Relaxed structures from a DFT study of these cases:
- an O vacancy with added F near the interface of amorphous Al2O3 on amorphous In3GaZn2O8
- an O vacancy near the interface of amorphous Al2O3 on amorphous In3GaZn2O8

They can include metastable forms and reference structures, such as a clean host or a free molecule. Learned potentials proposed many of the starting structures, and made any amorphous part.

A periodic cell (Al52Ga10In30O157Zn20), relaxed in r2SCAN:
269
Lattice="11 0 0 0 11 0 0 0 26.1985" pbc="T T T"
O 7.561 9.406 0.219
O 0.381 10.007 0.191
In 8.278 3.455 0.376
In 2.6 3.671 0.599
O 5.566 7.101 0.616
Zn 6.952 0.182 0.746
Zn 3.671 0.268 0.735
O 9.251 5.125 0.994
Ga 5.763 5.204 1.022
O 6.013 3.122 1.113
In 3.493 7.382 1.092
In 9.415 9.046 1.074
O 1.343 7.665 1.155
O 3.888 5.141 1.399
In 0.127 5.952 1.411
Zn 0.093 2.358 1.603
O 9.225 2.182 1.693
O 3.308 9.614 1.717
O 3.329 1.966 1.879
Zn 1.371 9.662 1.943
O 1.075 3.922 2.253
O 5.892 0.055 2.385
O 9.47 7.427 2.4
O 0.901 0.737 2.566
O 8.89 10.454 2.575
O 6.551 5.564 2.741
Zn 8.487 5.66 2.707
In 5.375 2.061 2.764
O 3.968 7.194 3.154
Zn 4.16 5.115 3.407
Ga 10.363 0.038 3.507
Ga 2.391 1.486 3.456
Zn 8.909 2.655 3.523
In 4.317 9.399 3.545
O 0.596 6.444 3.608
O 0.272 9.377 3.613
O 7.192 1.904 3.931
O 9.467 4.437 4.011
Ga 10.217 7.67 4.112
In 7.304 10.649 4.145
O 4.743 3.448 4.189
O 6.18 8.879 4.211
O 3.618 0.328 4.258
In 0.679 4.371 4.309
Zn 2.341 7.055 4.272
O 10.05 1.428 4.623
In 6.445 6.83 4.561
O 2.692 5.223 4.82
O 1.809 2.516 4.875
O 8.564 7.069 5.005
O 2.964 8.669 5.188
Zn 1.197 9.435 5.356
In 6.349 2.821 5.622
O 8.861 10.106 5.6
O 6.878 4.934 5.688
O 10.871 8.038 5.886
Zn 4.368 0.454 6.037
O 6.41 0.461 6.014
In 8.988 4.936 6.061
In 3.175 3.83 6.198
O 5.159 6.849 6.235
O 0.141 4.792 6.303
In 9.163 0.975 6.516
Zn 1.196 1.534 6.504
O 4.556 2.324 6.629
O 8.146 2.905 6.787
O 1.17 10.606 6.837
In 8.909 8.355 6.862
Zn 0.417 6.515 7.066
In 3.887 8.187 7.077
Zn 5.88 5.424 7.317
O 10.629 1.981 7.474
O 9.374 6.368 7.649
O 4.342 10.24 7.59
O 2.155 2.779 7.738
O 1.8 7.704 7.86
O 7.153 8.697 7.946
In 6.469 10.737 8.043
O 4.212 4.651 8.105
Ga 0.9 9.397 8.176
O 8.397 0.514 8.479
In 4.035 2.492 8.721
O 10.173 9.052 8.767
In 7.819 2.783 8.885
O 5.989 1.681 8.986
O 6.854 4.852 8.965
In 0.396 2.994 9.055
O 4.352 7.919 9.159
Zn 8.682 5.634 9.297
O 9.516 3.905 9.747
In 6.526 8.034 9.812
O 1.783 9.633 9.783
In 3.903 10.025 9.782
Zn 2.331 7.512 9.854
O 3.283 1.018 9.994
In 4.857 5.203 10.077
O 6.029 10.043 10.229
In 9.245 0.173 10.348
O 10.899 1.356 10.372
O 1.774 3.721 10.414
Ga 10.175 8.088 10.396
O 8.52 7.215 10.469
Zn 1.512 0.4 10.639
O 0.583 6.964 10.676
O 4.607 3.244 10.765
O 8.014 1.857 10.909
Zn 6.009 1.781 11.009
O 3.249 6.267 11.096
O 6.006 6.543 11.231
Ga 2.95 2.757 11.585
O 9.872 9.552 11.596
In 1.492 5.311 11.803
In 9.282 3.222 11.892
O 3.593 9.329 11.906
O 2.061 1.283 12.303
Zn 7.832 6.532 12.265
Zn 5.402 10.203 12.257
O 10.758 4.516 12.627
In 4.48 7.21 12.593
O 5.611 0.983 12.652
O 7.913 4.64 12.673
O 2.845 4.029 12.917
O 6.024 8.589 12.974
O 9.936 1.639 13.259
Ga 9.84 9.017 13.43
Ga 0.769 1.467 13.57
O 8.523 7.739 13.609
In 2.376 9.408 13.617
O 0.49 8.341 13.909
O 3.218 7.534 14.125
Al 7.168 4.333 14.232
O 5.456 4.896 14.216
Al 0.023 4.377 14.344
Ga 5.638 1.609 14.436
Zn 3.969 3.488 14.416
O 1.189 10.936 14.487
O 7.368 2.591 14.57
O 0.916 2.909 14.685
In 7.01 8.899 14.702
O 1.035 5.712 14.812
O 9.2 10.105 14.819
In 8.983 1.337 15.163
O 6.379 0.027 15.275
O 9.641 4.546 15.407
Al 0.556 7.342 15.378
O 7.378 5.655 15.509
O 2.954 9.44 15.735
Al 5.544 5.771 15.817
O 5.525 7.663 15.879
Al 3.547 7.716 15.976
O 3.787 5.902 16.074
Al 8.968 6.064 16.13
O 9.913 7.578 16.098
O 2.863 3.639 16.2
Al 1.723 10.607 16.197
Al 2.079 5.338 16.325
Al 1.218 2.662 16.448
O 10.408 2.123 16.635
Al 9.444 9.46 16.552
O 2.162 1.206 16.737
O 1.748 7.144 16.682
O 7.65 8.996 16.763
O 0.194 9.911 16.925
Al 6.675 10.791 17.019
O 8.458 0.294 17.05
O 0.65 4.327 17.121
Al 9.828 3.745 17.215
O 5.625 4.431 17.157
O 8.069 3.101 17.561
Al 3.983 3.98 17.55
Al 6.21 8.13 17.573
O 5.341 9.816 17.589
O 9.014 5.329 17.747
O 3.871 7.807 17.935
Al 7.226 4.692 17.964
O 6.752 6.486 18.01
Al 8.134 1.542 18.305
O 2.697 5.128 18.337
O 2.464 10.386 18.264
O 4.155 2.469 18.441
O 6.471 0.953 18.534
Al 2.708 1.287 18.515
Al 3.912 9.451 18.485
Al 0.744 9.689 18.644
O 1.404 2.471 18.783
Al 2.555 6.919 18.764
Al 1.094 4.321 19.016
O 10.24 3.526 19.12
O 10.017 9.109 19.147
O 1.313 8.12 19.211
O 6.707 8.508 19.307
O 0.173 5.822 19.425
O 9.201 1.113 19.605
Al 10.863 1.887 19.593
O 0.438 0.106 19.705
Al 5.199 1.669 19.721
Al 7.239 6.822 19.718
O 7.471 4.77 19.802
Al 9.451 5.08 19.795
Al 10.645 7.497 19.884
O 3.526 0.889 20.135
O 8.952 6.829 20.074
O 4.446 9.324 20.232
Al 9.533 10.441 20.236
O 3.355 6.745 20.414
Al 6.335 9.775 20.455
O 1.861 4.239 20.812
O 5.973 2.855 20.878
O 5.909 6.408 20.883
O 7.995 10.09 21.003
O 5.744 0.406 21.079
Al 6.175 4.649 21.245
O 0.446 1.904 21.309
Al 4.721 7.718 21.256
Al 3.764 10.596 21.353
O 9.845 4.655 21.529
Al 2.915 5.472 21.535
Al 0.829 0.179 21.559
O 0.1 7.507 21.614
O 2.084 9.93 21.564
O 10.307 10.379 21.843
O 6.122 8.78 22.015
Al 1.401 3.098 22.066
O 4.347 4.567 22.135
Al 6.563 1.68 22.193
Al 0.063 5.769 22.432
Al 1.674 8.146 22.357
O 8.216 2.272 22.641
O 3.551 8.164 22.578
Al 7.596 9.53 22.631
O 1.827 6.258 22.689
O 7.196 4.825 22.783
O 2.793 2.372 22.94
Al 8.858 4.092 22.908
O 4.064 10.95 23.143
O 0.632 4.025 23.295
Al 4.168 3.38 23.438
O 7.029 0.047 23.47
O 1.021 0.427 23.458
O 8.934 8.816 23.529
Al 10.383 9.902 23.502
O 5.62 2.369 23.593
O 9.783 5.829 23.714
Al 2.693 0.818 23.825
O 0.747 8.779 23.865
O 4.98 6.356 24.097
Al 8.597 1.506 24.221
Al 6.534 5.687 24.2
Al 4.111 7.822 24.193
Al 5.437 10.738 24.27
Al 9.211 7.284 24.441
O 9.832 0.273 24.596
O 9.372 3.308 24.569
O 5.348 9.041 24.787
Al 0.103 3.788 24.93
O 7.521 7.025 24.857
O 4.021 3.327 25.232
Al 0.58 0.546 25.33
O 2.799 7.96 25.342
O 2.415 0.52 25.504
Al 5.711 2.545 25.519
O 6.588 4.52 25.534
O 7.479 1.738 25.599
Al 1.017 8.344 25.622
O 5.213 0.708 25.75
O 0.526 2.275 25.842
O 10.257 7.7 25.792
Al 6.516 8.151 25.804
O 1.033 4.897 25.947

A periodic cell (Al52Ga10In30O157Zn20, charge +1, net moment 1 μB), relaxed in r2SCAN:
269
Lattice="11 0 0 0 11 0 0 0 26.1985" pbc="T T T"
O 7.565 9.407 0.219
O 0.383 10.004 0.194
In 8.278 3.459 0.381
In 2.602 3.681 0.593
O 5.569 7.096 0.605
Zn 3.67 0.276 0.736
Zn 6.96 0.181 0.755
O 9.25 5.134 0.99
Ga 5.763 5.202 1.019
O 6.016 3.125 1.117
In 3.503 7.389 1.097
In 9.421 9.056 1.071
O 1.353 7.666 1.164
O 3.888 5.149 1.396
In 0.127 5.959 1.408
Zn 0.099 2.382 1.599
O 9.232 2.193 1.697
O 3.307 9.623 1.719
O 3.326 1.981 1.872
Zn 1.371 9.665 1.945
O 1.072 3.947 2.257
O 5.889 0.066 2.39
O 9.461 7.442 2.4
O 0.898 0.753 2.558
O 8.882 10.474 2.565
O 6.545 5.571 2.742
Zn 8.477 5.682 2.693
In 5.365 2.072 2.767
O 3.987 7.205 3.161
Ga 2.383 1.507 3.445
Zn 4.15 5.126 3.398
Ga 10.355 0.067 3.491
Zn 8.908 2.684 3.518
In 4.32 9.427 3.541
O 0.588 6.47 3.62
O 0.256 9.398 3.604
O 7.19 1.93 3.926
O 9.457 4.466 4.011
Ga 10.205 7.694 4.108
In 7.299 10.672 4.135
O 3.622 0.362 4.249
O 4.726 3.462 4.194
O 6.174 8.907 4.225
In 0.665 4.398 4.313
Zn 2.342 7.078 4.258
In 6.419 6.853 4.547
O 10.05 1.452 4.619
O 2.68 5.248 4.814
O 1.799 2.538 4.863
O 8.545 7.094 5.006
O 2.966 8.691 5.176
Zn 1.193 9.449 5.334
In 6.353 2.852 5.614
O 8.845 10.135 5.594
O 6.853 4.962 5.69
O 10.851 8.073 5.889
Zn 4.362 0.499 6.024
O 6.41 0.505 6.014
In 8.966 4.989 6.047
In 3.178 3.837 6.16
O 0.115 4.804 6.321
O 5.176 6.908 6.26
In 9.133 1.01 6.494
Zn 1.193 1.541 6.479
O 4.566 2.361 6.639
O 8.157 2.949 6.788
In 8.875 8.39 6.844
O 1.232 10.617 6.812
Zn 0.4 6.544 7.05
In 3.881 8.239 7.071
Zn 5.861 5.454 7.318
O 10.645 1.867 7.524
O 9.356 6.419 7.647
O 4.327 10.299 7.592
O 2.14 2.813 7.706
O 1.781 7.75 7.849
O 7.152 8.771 7.977
In 6.441 10.797 8.043
O 4.191 4.698 8.111
Ga 0.88 9.446 8.156
O 8.361 0.577 8.471
In 4.014 2.557 8.714
O 10.148 9.138 8.775
In 7.795 2.808 8.883
O 5.956 1.729 9.011
In 0.378 3.026 9.008
O 6.833 4.878 8.976
O 4.338 7.998 9.172
Zn 8.659 5.657 9.274
O 9.499 3.924 9.723
Zn 2.305 7.548 9.8
In 6.518 8.107 9.829
O 1.754 9.704 9.77
In 3.865 10.109 9.758
O 3.232 1.11 10.014
In 4.845 5.254 10.072
In 9.246 0.178 10.298
O 5.983 10.118 10.259
O 10.841 1.45 10.448
O 1.755 3.739 10.376
Ga 10.144 8.119 10.37
O 8.499 7.232 10.462
Zn 1.452 0.449 10.645
O 0.552 6.995 10.629
O 4.592 3.307 10.782
O 7.988 1.848 10.932
Zn 6.007 1.895 11.041
O 3.215 6.32 11.054
O 5.991 6.598 11.243
Ga 2.927 2.754 11.539
O 9.854 9.567 11.589
In 1.438 5.346 11.721
In 9.338 3.176 11.85
O 3.557 9.431 11.899
Zn 7.837 6.462 12.23
Zn 5.371 10.347 12.247
O 2.06 1.292 12.318
In 4.428 7.429 12.44
O 10.759 4.508 12.622
O 5.434 1.151 12.707
O 7.925 4.577 12.677
O 2.754 4.069 12.844
O 6.004 8.736 12.953
O 9.96 1.64 13.299
Ga 9.821 8.988 13.403
Ga 0.792 1.463 13.595
O 8.503 7.702 13.57
In 2.34 9.418 13.62
O 0.477 8.312 13.88
O 3.229 7.535 14.058
Al 0.023 4.344 14.338
Al 7.256 4.269 14.268
O 5.512 4.664 14.327
Zn 3.703 4.03 14.44
Ga 5.84 1.511 14.472
O 1.177 10.927 14.52
O 7.437 2.52 14.623
O 0.939 2.898 14.72
In 7.01 8.807 14.694
O 1.029 5.671 14.837
O 9.217 10.055 14.823
In 9.089 1.262 15.201
O 6.415 10.934 15.284
O 9.622 4.489 15.395
Al 0.561 7.316 15.35
O 7.391 5.647 15.488
O 2.976 9.418 15.709
Al 5.573 5.711 15.839
O 3.77 5.842 15.942
O 5.528 7.597 15.867
Al 3.548 7.683 15.918
Al 8.979 6.022 16.136
O 9.922 7.534 16.085
O 2.87 3.614 16.228
Al 1.748 10.569 16.223
Al 2.049 5.334 16.391
Al 1.228 2.631 16.492
Al 9.462 9.394 16.548
O 1.773 7.15 16.637
O 2.186 1.175 16.744
O 10.432 2.089 16.678
O 7.659 8.943 16.757
O 0.206 9.863 16.926
Al 6.71 10.715 17.038
O 8.476 0.251 17.059
O 0.643 4.311 17.139
Al 9.827 3.709 17.241
O 5.614 4.418 17.201
O 8.066 3.061 17.579
Al 3.988 3.921 17.59
Al 6.209 8.079 17.575
O 5.348 9.76 17.566
O 9.015 5.29 17.745
O 3.897 7.746 17.917
Al 7.234 4.653 18.003
O 6.769 6.448 18.015
O 2.481 10.332 18.238
Al 8.136 1.497 18.318
O 2.705 5.122 18.314
O 6.481 0.887 18.541
Al 2.712 1.236 18.531
O 4.168 2.415 18.456
Al 3.929 9.398 18.477
Al 0.758 9.647 18.648
O 1.419 2.455 18.759
Al 2.602 6.895 18.809
Al 1.091 4.297 19.039
O 10.248 3.496 19.134
O 1.337 8.077 19.209
O 10.039 9.076 19.159
O 6.722 8.482 19.299
O 0.175 5.791 19.433
O 9.22 1.074 19.604
Al 10.876 1.852 19.586
O 0.477 0.084 19.687
Al 5.208 1.616 19.743
Al 7.252 6.8 19.728
O 7.49 4.735 19.821
Al 9.458 5.05 19.823
Al 10.658 7.465 19.897
O 3.526 0.837 20.14
O 8.963 6.801 20.079
O 4.456 9.281 20.226
Al 9.538 10.404 20.243
O 3.385 6.704 20.431
Al 6.345 9.741 20.457
O 1.88 4.214 20.808
O 5.985 2.816 20.882
O 5.926 6.375 20.884
O 8.002 10.059 21.008
O 5.748 0.367 21.084
O 0.467 1.881 21.294
Al 6.182 4.615 21.261
Al 4.745 7.684 21.282
Al 3.769 10.543 21.363
O 9.858 4.633 21.546
Al 0.846 0.155 21.553
Al 2.929 5.442 21.558
O 0.114 7.48 21.622
O 2.085 9.892 21.56
O 10.323 10.359 21.836
O 6.136 8.747 22.016
Al 1.41 3.074 22.068
O 4.363 4.536 22.138
Al 6.575 1.643 22.21
Al 1.681 8.128 22.371
Al 0.075 5.749 22.453
O 8.225 2.253 22.648
O 3.561 8.155 22.579
Al 7.601 9.51 22.643
O 1.842 6.238 22.7
O 7.205 4.807 22.79
O 2.801 2.351 22.939
Al 8.862 4.072 22.917
O 4.066 10.926 23.145
O 0.646 4.009 23.295
Al 4.177 3.353 23.444
O 7.024 0.031 23.464
O 1.026 0.407 23.45
O 8.949 8.81 23.535
Al 10.398 9.899 23.503
O 5.626 2.344 23.599
O 9.797 5.816 23.729
Al 2.696 0.798 23.823
O 0.754 8.765 23.87
O 4.992 6.353 24.07
Al 8.615 1.509 24.236
Al 6.543 5.682 24.2
Al 4.121 7.815 24.199
Al 5.439 10.732 24.279
Al 9.224 7.276 24.45
O 9.843 0.269 24.598
O 9.38 3.299 24.573
O 5.358 9.034 24.787
Al 0.109 3.787 24.932
O 7.53 7.021 24.855
O 4.029 3.321 25.234
Al 0.586 0.543 25.336
O 2.807 7.954 25.345
O 2.417 0.51 25.502
Al 5.717 2.537 25.526
O 6.592 4.516 25.535
O 7.486 1.733 25.606
Al 1.025 8.338 25.628
O 5.217 0.703 25.758
O 0.535 2.274 25.841
O 10.268 7.692 25.803
Al 6.528 8.148 25.805
O 1.035 4.9 25.943

A periodic cell (Al52Ga10In30O157Zn20, charge +2), relaxed in r2SCAN:
269
Lattice="11 0 0 0 11 0 0 0 26.1985" pbc="T T T"
O 7.561 9.425 0.217
O 0.374 10.017 0.185
In 8.259 3.47 0.397
In 2.599 3.693 0.605
O 5.546 7.105 0.576
Zn 3.659 0.291 0.735
Zn 6.955 0.199 0.751
O 9.249 5.142 0.977
Ga 5.756 5.219 1.017
O 6.018 3.138 1.114
In 3.488 7.401 1.095
In 9.415 9.064 1.075
O 1.342 7.682 1.158
O 3.885 5.159 1.403
In 0.124 5.969 1.406
Zn 0.093 2.38 1.6
O 9.226 2.194 1.69
O 3.305 9.633 1.711
O 3.328 1.988 1.876
Zn 1.369 9.678 1.942
O 1.071 3.946 2.251
O 5.891 0.076 2.387
O 9.469 7.446 2.398
O 0.902 0.757 2.559
O 8.892 10.477 2.571
O 6.554 5.591 2.726
Zn 8.489 5.683 2.69
In 5.368 2.082 2.768
O 3.989 7.218 3.154
Zn 4.156 5.138 3.405
Ga 10.363 0.066 3.502
Ga 2.387 1.508 3.451
Zn 8.913 2.687 3.517
In 4.327 9.432 3.531
O 0.598 6.474 3.612
O 0.271 9.403 3.614
O 7.195 1.934 3.922
O 9.47 4.469 4.001
Ga 10.223 7.701 4.103
In 7.309 10.679 4.132
O 3.627 0.36 4.249
O 4.737 3.473 4.199
O 6.182 8.915 4.225
In 0.678 4.401 4.306
Zn 2.346 7.085 4.253
In 6.442 6.859 4.532
O 10.064 1.464 4.617
O 2.689 5.255 4.819
O 1.811 2.541 4.874
O 8.565 7.101 5.004
O 2.968 8.694 5.178
Zn 1.204 9.466 5.351
In 6.364 2.851 5.616
O 8.866 10.146 5.59
O 6.884 4.96 5.671
O 10.867 8.079 5.892
Zn 4.388 0.485 6.016
O 6.434 0.511 6.017
In 8.989 4.984 6.043
In 3.192 3.835 6.159
O 5.198 6.884 6.236
O 0.13 4.817 6.306
In 9.166 1.019 6.494
Zn 1.196 1.571 6.504
O 4.57 2.346 6.635
O 8.163 2.95 6.788
In 8.896 8.387 6.823
O 1.194 10.64 6.833
Zn 0.419 6.547 7.04
In 3.901 8.202 7.046
Zn 5.903 5.444 7.3
O 10.637 1.965 7.513
O 4.377 10.249 7.555
O 2.159 2.827 7.742
O 9.38 6.421 7.658
O 1.793 7.755 7.85
O 7.197 8.767 7.976
In 6.486 10.791 8.033
O 4.22 4.691 8.087
Ga 0.892 9.456 8.177
O 8.406 0.572 8.474
In 4.05 2.55 8.71
O 10.163 9.156 8.822
In 7.854 2.795 8.882
O 6.007 1.738 8.999
O 6.853 4.894 8.977
In 0.417 3.019 9.057
O 4.404 7.93 9.149
Zn 8.692 5.636 9.274
In 3.912 10.047 9.689
O 9.523 3.906 9.777
Zn 2.279 7.546 9.79
In 6.569 8.078 9.815
O 1.801 9.673 9.778
O 3.354 1.037 9.956
In 4.846 5.301 10.025
O 6.006 10.083 10.246
In 9.328 0.157 10.287
O 10.96 1.372 10.403
O 1.774 3.765 10.448
Ga 10.13 8.1 10.382
O 8.501 7.188 10.5
Zn 1.612 0.484 10.64
O 0.544 6.995 10.659
O 4.624 3.344 10.772
O 8.036 1.809 10.94
Zn 6.033 1.889 10.995
O 3.207 6.345 11.034
O 5.991 6.595 11.271
Ga 3.008 2.899 11.615
O 9.816 9.518 11.618
In 1.431 5.391 11.763
In 9.308 3.159 11.909
O 3.554 9.454 11.9
Zn 5.361 10.373 12.198
O 2.235 1.374 12.325
Zn 7.808 6.412 12.268
In 4.425 7.488 12.382
O 10.743 4.511 12.635
O 5.483 1.162 12.671
O 7.846 4.532 12.747
O 2.836 4.213 12.919
O 6.013 8.782 12.953
O 10.107 1.564 13.2
Ga 9.793 8.911 13.402
Ga 0.917 1.502 13.544
In 2.32 9.397 13.605
O 8.473 7.621 13.66
O 0.465 8.293 13.907
O 3.249 7.518 14.027
Ga 6.114 1.626 14.308
Al 0.002 4.348 14.346
Al 7.315 4.067 14.362
O 7.824 2.358 14.518
O 5.595 3.437 14.5
Zn 3.811 4.138 14.507
O 1.2 10.95 14.498
O 0.913 2.9 14.742
In 6.988 8.89 14.687
O 1.02 5.662 14.849
O 9.192 10.007 14.81
In 9.364 1.152 15.169
O 6.257 0.078 15.306
O 9.537 4.511 15.332
O 7.183 5.541 15.436
Al 0.542 7.299 15.377
O 2.988 9.421 15.676
O 3.929 5.801 15.872
Al 3.573 7.698 15.855
O 5.513 7.725 15.915
Al 8.854 6.033 16.036
O 9.892 7.505 16.101
Al 1.766 10.569 16.205
O 2.861 3.627 16.255
Al 2.064 5.322 16.384
Al 5.663 5.919 16.369
Al 1.233 2.644 16.521
O 1.849 7.133 16.584
Al 9.444 9.378 16.564
O 10.453 2.102 16.722
O 7.647 8.965 16.729
O 2.169 1.173 16.755
O 0.203 9.855 16.889
O 8.475 0.24 17.026
Al 6.654 10.856 17.017
O 0.613 4.345 17.121
Al 9.812 3.742 17.22
O 5.588 4.376 17.387
O 8.082 3.038 17.544
Al 3.949 3.86 17.648
Al 6.223 8.226 17.592
O 5.353 9.849 17.63
O 8.913 5.306 17.658
O 6.654 6.477 17.891
O 3.917 7.751 17.919
Al 7.253 4.545 18.052
O 2.477 10.31 18.206
Al 8.18 1.481 18.287
O 2.7 5.141 18.297
O 6.497 0.973 18.513
O 4.128 2.35 18.468
Al 3.923 9.403 18.492
Al 2.661 1.201 18.563
Al 0.752 9.66 18.625
O 1.412 2.498 18.734
Al 2.613 6.91 18.812
Al 1.067 4.323 19.032
O 10.213 3.519 19.115
O 10.033 9.106 19.134
O 1.314 8.07 19.155
O 6.736 8.466 19.297
O 0.136 5.802 19.405
O 0.532 0.125 19.639
O 9.233 1.065 19.593
Al 10.873 1.871 19.567
Al 7.218 6.771 19.694
Al 5.198 1.602 19.752
O 7.484 4.769 19.811
Al 9.455 5.066 19.85
Al 10.642 7.478 19.871
O 8.936 6.816 20.016
O 3.497 0.804 20.162
O 4.454 9.263 20.231
Al 9.506 10.401 20.244
O 3.356 6.715 20.44
Al 6.333 9.721 20.471
O 1.847 4.238 20.8
O 5.888 6.362 20.836
O 5.97 2.826 20.876
O 7.988 10.042 21.011
O 5.761 0.366 21.053
O 0.456 1.899 21.272
Al 6.127 4.616 21.288
Al 4.729 7.673 21.305
Al 3.733 10.504 21.377
Al 0.848 0.171 21.526
O 9.841 4.651 21.549
O 2.049 9.867 21.53
Al 2.899 5.454 21.567
O 0.099 7.479 21.594
O 10.327 10.371 21.803
O 6.131 8.723 22.013
Al 1.385 3.09 22.067
O 4.337 4.542 22.13
Al 6.569 1.641 22.214
Al 1.658 8.14 22.368
Al 0.059 5.765 22.465
O 8.213 2.275 22.65
O 3.543 8.186 22.577
O 1.823 6.258 22.709
Al 7.58 9.512 22.656
O 7.182 4.83 22.782
O 2.779 2.375 22.936
Al 8.842 4.102 22.929
O 4.047 10.938 23.133
O 0.624 4.03 23.292
O 6.987 0.038 23.439
O 1.023 0.413 23.422
Al 4.159 3.364 23.45
O 8.947 8.834 23.527
Al 10.395 9.926 23.483
O 5.608 2.356 23.589
O 9.765 5.838 23.717
Al 2.683 0.819 23.816
O 0.734 8.776 23.858
O 4.981 6.378 24.008
Al 8.632 1.556 24.242
Al 6.527 5.707 24.2
Al 4.108 7.835 24.198
Al 5.417 10.752 24.278
Al 9.209 7.301 24.451
O 9.842 0.294 24.576
O 9.372 3.324 24.574
O 7.513 7.049 24.846
O 5.345 9.053 24.781
Al 0.105 3.798 24.94
O 4.019 3.336 25.235
Al 0.578 0.552 25.335
O 2.792 7.964 25.337
O 2.407 0.522 25.49
Al 5.71 2.553 25.522
O 6.574 4.535 25.526
O 7.479 1.75 25.594
Al 1.012 8.352 25.623
O 5.205 0.723 25.753
O 0.523 2.281 25.835
O 10.257 7.706 25.799
Al 6.516 8.173 25.806
O 1.036 4.912 25.941
